Relaxed surfaces of NaPt3AgB (P6/mmm)

Miller indices refer to the conventional cell with roughly a = 5.5 Å, c = 7.5 Å. A slab's termination, or an adsorbate's site, needn't be the most stable one. Unless it was free, the lattice is the bulk crystal's, which may come from another functional.

A (0001) slab (4 Ag, 4 B, 4 Na and 12 Pt atoms), relaxed in r2SCAN with the first 9 atoms held:
24
Lattice="5.479 0 0 -2.7395 4.745 0 0 0 27.6511" pbc="T T F"
Na 0 0 12.665
Ag 2.74 1.582 12.665
Ag 0 3.163 12.665
Pt 2.74 0 14.986
Pt -1.37 2.372 14.986
Pt 1.37 2.372 14.986
Na 0 0 16.453
B 2.74 1.582 16.453
B 0 3.163 16.453
Pt 2.74 0 7.402
Pt -1.37 2.372 7.402
Pt 1.37 2.372 7.402
Na 0 0 8.762
B 2.74 1.582 8.834
B 0 3.163 8.834
Pt 2.74 0 10.366
Pt -1.37 2.372 10.366
Pt 1.37 2.372 10.366
Pt 2.74 0 17.916
Pt -1.37 2.372 17.916
Pt 1.37 2.372 17.916
Na 0 0 19.526
Ag 2.74 1.582 20.237
Ag 0 3.163 20.237

A (0001) slab (8 Ag, 8 B, 8 Na and 24 Pt atoms), relaxed in r2SCAN with the first 18 atoms held:
48
Lattice="5.479 0 0 0 9.4899 0 0 0 29.9717" pbc="T T F"
Pt 2.74 0 12.665
Pt 1.37 2.372 12.665
Pt 4.109 2.372 12.665
Pt 0 4.745 12.665
Pt 1.37 7.117 12.665
Pt 4.109 7.117 12.665
Na 0 0 14.986
Ag 2.74 1.582 14.986
Ag 0 3.163 14.986
Na 2.74 4.745 14.986
Ag 0 6.327 14.986
Ag 2.74 7.908 14.986
Pt 2.74 0 17.306
Pt 1.37 2.372 17.306
Pt 4.109 2.372 17.306
Pt 0 4.745 17.306
Pt 1.37 7.117 17.306
Pt 4.109 7.117 17.306
Ag 0 6.429 7.472
Ag 2.74 7.533 7.453
Na 0 0.102 8.148
Pt 2.74 0.023 9.679
Pt 1.373 2.374 9.684
Pt 4.106 2.374 9.684
Pt 0 4.729 9.726
Pt 1.36 7.147 9.777
Pt 4.119 7.147 9.777
B 2.74 1.599 11.139
B 0 3.121 11.144
Na 2.74 4.731 11.118
B 0 6.286 11.205
B 2.74 7.946 11.204
Na 0 0.031 11.32
Na 2.74 4.776 18.652
B 2.74 1.541 18.766
B 0 3.201 18.768
B 0 6.344 18.833
B 2.74 7.866 18.828
Na 0 9.476 18.853
Pt 1.38 2.402 20.195
Pt 4.099 2.402 20.195
Pt 2.74 9.474 20.246
Pt 0 4.768 20.293
Pt 1.367 7.119 20.288
Pt 4.112 7.119 20.288
Na 2.74 4.847 21.824
Ag 2.74 1.684 22.5
Ag 0 2.788 22.519

A (10-10) slab (6 Ag, 6 B, 6 Na and 18 Pt atoms), relaxed in r2SCAN with the first 12 atoms held:
36
Lattice="5.479 0 0 0 7.5758 0 0 0 27.4732" pbc="T T F"
Na 2.74 0 12.155
Pt 0 2.321 12.155
Na 2.74 3.788 12.155
Pt 0 5.255 12.155
Ag 0 0 13.737
B 0 3.788 13.737
Pt 1.37 2.321 14.527
Pt 4.109 2.321 14.527
Pt 1.37 5.255 14.527
Pt 4.109 5.255 14.527
Ag 2.74 0 15.318
B 2.74 3.788 15.318
Pt 2.74 2.398 7.447
Na 0 3.788 7.438
Pt 2.74 5.178 7.447
Na 0 0 7.712
Ag 2.74 0 8.897
B 2.74 3.788 8.973
Pt 1.369 2.298 9.806
Pt 4.11 2.298 9.806
Pt 1.369 5.278 9.806
Pt 4.11 5.278 9.806
Ag 0 0 10.645
B 0 3.788 10.552
Na 0 0 16.868
Pt 2.74 2.308 16.876
Na 0 3.788 16.855
Pt 2.74 5.268 16.876
B 2.74 3.788 18.502
Ag 2.74 0 18.595
Pt 1.362 2.328 19.234
Pt 4.117 2.328 19.234
Pt 1.362 5.248 19.234
Pt 4.117 5.248 19.234
B 0 3.788 19.667
Ag 0 0 19.833

A (10-11) slab (12 Ag, 12 B, 12 Na and 36 Pt atoms), relaxed in r2SCAN:
72
Lattice="9.3495 0 0 -3.2108 10.4771 0 0 0 26.884" pbc="T T F"
Na 3.031 0.929 7.483
Ag 6.069 4.695 8.138
Ag 4.444 9.986 8.146
Pt 3.365 3.884 8.288
Pt 1.75 9.144 8.287
Pt 0.263 1.529 8.673
Pt -0.534 4.125 8.669
Pt -1.344 6.759 8.662
Pt -2.139 9.358 8.667
B 1.403 3.298 8.753
B -0.206 8.53 8.751
Na 6.509 2.002 9.719
Na 4.902 7.224 9.674
B 1.448 0.441 10.066
B -0.16 5.684 10.051
Pt 2.644 2.233 10.226
Pt 1.818 4.862 10.212
Pt 1.018 7.469 10.211
Pt 0.232 10.107 10.224
Pt 7.163 5.065 10.665
Pt 5.563 10.296 10.664
Ag 4.51 4.258 10.771
Ag 2.914 9.476 10.769
Na -0.099 2.84 11.458
Na -1.71 8.066 11.453
Ag 4.512 1.382 12.137
Ag 2.907 6.622 12.114
Pt 1.833 0.558 12.18
Pt 0.23 5.802 12.184
Pt 7.199 0.769 12.694
Pt 6.397 3.396 12.689
Pt 5.594 6.011 12.689
Pt 4.788 8.633 12.691
B 7.6 5.196 12.754
B 5.993 10.43 12.76
Na 2.937 3.774 13.45
Na 1.313 8.99 13.434
B 7.607 2.334 14.124
B 6 7.568 14.13
Pt 0.262 1.517 14.19
Pt -0.537 4.131 14.193
Pt -1.344 6.753 14.195
Pt -2.147 9.368 14.195
Ag 2.949 0.905 14.747
Pt 5.628 1.729 14.704
Pt 4.02 6.962 14.7
Ag 1.344 6.142 14.77
Na 5.96 4.697 15.431
Na 4.349 9.924 15.426
Ag 1.337 3.287 16.115
Ag -0.26 8.506 16.113
Pt 8.037 2.467 16.22
Pt 6.437 7.698 16.219
Pt 4.817 0.053 16.658
Pt 4.018 2.657 16.66
Pt 3.233 5.295 16.673
Pt 2.433 7.901 16.672
B 6.013 1.845 16.818
B 4.41 7.079 16.833
Na 0.952 0.284 17.164
Na -0.652 5.539 17.21
B 4.457 4.234 18.133
B 2.848 9.465 18.131
Pt 7.198 0.757 18.211
Pt 6.39 3.405 18.217
Pt 5.594 6.004 18.222
Pt 4.784 8.638 18.214
Pt 2.5 3.62 18.597
Pt 0.885 8.879 18.596
Ag -0.193 2.778 18.738
Ag -1.819 8.068 18.746
Na 4.43 1.357 19.401

A (20-21) slab (10 Ag, 10 B, 10 Na and 30 Pt atoms), relaxed in r2SCAN with the first 24 atoms held:
60
Lattice="5.479 0 0 2.7395 15.8773 0 0 0 25.7629" pbc="T T F"
Na 5.479 10.844 10.806
Pt 1.37 4.306 11.245
Pt 4.109 4.306 11.245
Ag 2.74 6.757 11.183
Pt 2.74 12.245 11.245
B 5.479 2.669 11.561
Na 5.479 14.459 11.938
B 2.74 10.372 12.315
Pt 5.479 0.797 12.632
Pt 4.109 8.735 12.632
Pt 6.849 8.735 12.632
Ag 5.479 6.284 12.693
Na 2.74 2.197 13.07
Ag 2.74 13.987 13.447
Pt 5.479 3.597 13.509
Pt 4.109 11.536 13.509
Pt 6.849 11.536 13.509
B 5.479 9.899 13.825
Na 2.74 5.812 14.202
B 5.479 1.724 14.58
Pt 1.37 0.088 14.896
Pt 4.109 0.088 14.896
Pt 5.479 8.026 14.896
Ag 5.479 13.514 14.957
Na 5.479 0.128 7.81
Pt 2.738 2.311 8.212
Pt 4.105 10.144 8.172
Pt 6.853 10.142 8.172
B 5.481 11.668 8.155
Ag 2.744 7.641 8.283
Na 5.479 3.816 8.549
Pt 2.741 5.008 8.975
Pt 4.122 12.983 8.967
Pt 6.837 12.984 8.967
Ag 5.479 15.382 8.956
B 2.738 11.335 9.253
Na 5.48 7.698 9.832
B 2.74 3.146 10.068
Pt 1.366 1.473 10.394
Pt 4.113 1.473 10.393
Pt 2.739 9.429 10.406
Ag 2.74 14.894 10.504
Na 2.739 9.363 15.263
Pt 1.372 2.932 15.715
Pt 4.109 2.932 15.716
Pt 5.479 10.852 15.734
Ag 5.478 5.339 15.793
B 2.74 1.247 16.057
Na 2.737 12.582 16.307
B 5.479 8.967 16.896
Ag 2.74 4.898 17.204
Pt 1.382 7.332 17.159
Pt 4.095 7.333 17.159
Pt 5.478 15.253 17.154
Na 5.48 0.757 17.602
Pt 2.741 2.094 17.876
B 2.738 8.653 17.946
Ag 5.473 12.649 17.861
Pt 4.112 10.175 17.971
Pt 6.844 10.176 17.971
